Relaxed point defects in CoNi7Si8 (P-1)

Each is one defect in a periodic cell, named by the atoms that it adds and removes. Nearby atoms may have rearranged, and its site needn't be the most stable one. Unless it was free, the lattice is the bulk crystal's, which may come from another functional.

S in place of one Si atom (Co4Ni28SSi31), relaxed in r2SCAN:
64
Lattice="-4.1197 3.7971 6.6089 8.2423 -7.5958 -0.0011 2.8057 11.3331 6.6082" pbc="T T T"
Si 6.46 -4.773 2.493
Ni 3.378 -3.043 2.464
S 6.806 -1.433 2.478
Si 2.353 -0.925 2.481
Ni 4.616 -0.73 2.493
Co -0.76 0.747 2.474
Si 2.715 2.264 2.499
Ni 0.477 3.092 2.479
Ni 7.096 -3.102 4.086
Ni 8.34 -0.786 4.127
Ni 2.992 0.663 4.112
Si 5.244 0.948 4.131
Si 0.754 1.503 4.109
Co 4.234 3.014 4.131
Si 1.127 4.661 4.123
Si 4.838 -2.334 4.172
Si 2.707 2.243 5.745
Si -1.786 2.909 5.75
Ni 3.356 -3.056 5.812
Si 6.813 -1.564 5.8
Si 2.366 -0.894 5.804
Ni 4.617 -0.707 5.758
Ni -0.763 0.739 5.765
Ni 6.83 0.712 5.797
Si 10.289 2.224 5.76
Si 5.783 2.861 5.783
Ni 0.474 3.086 5.783
Ni 8.051 3.056 5.786
Ni 2.707 4.511 5.78
Si 6.151 6.013 5.785
Si 1.693 6.65 5.77
Ni 3.949 6.861 5.763
Si 5.236 0.869 7.437
Si 0.722 1.506 7.388
Ni 6.451 4.452 7.449
Si 1.122 4.711 7.428
Si 4.226 5.291 7.443
Ni 0.102 6.824 7.426
Ni 7.682 6.794 7.434
Ni 2.328 8.24 7.432
Si 4.579 8.451 7.425
Si 0.132 9.087 7.43
Ni 3.572 10.582 7.429
Ni 2.962 0.69 7.469
Ni 4.216 3.012 7.452
Ni -1.128 4.471 7.456
Si 8.71 4.646 7.457
Si -3.35 5.31 7.455
Si 5.844 2.84 9.088
Co 2.685 4.499 9.081
Si 6.166 6.033 9.105
Si 1.676 6.627 9.1
Ni 3.933 6.857 9.087
Ni -1.393 8.31 9.073
Si 2.048 9.842 9.086
Ni -0.165 10.649 9.104
Ni 6.448 4.443 10.729
Si 4.209 5.282 10.73
Co 7.691 6.783 10.729
Ni 2.337 8.242 10.734
Si 4.59 8.442 10.745
Si 0.127 9.043 10.742
Si 0.468 12.285 10.714
Ni 3.575 10.577 10.758
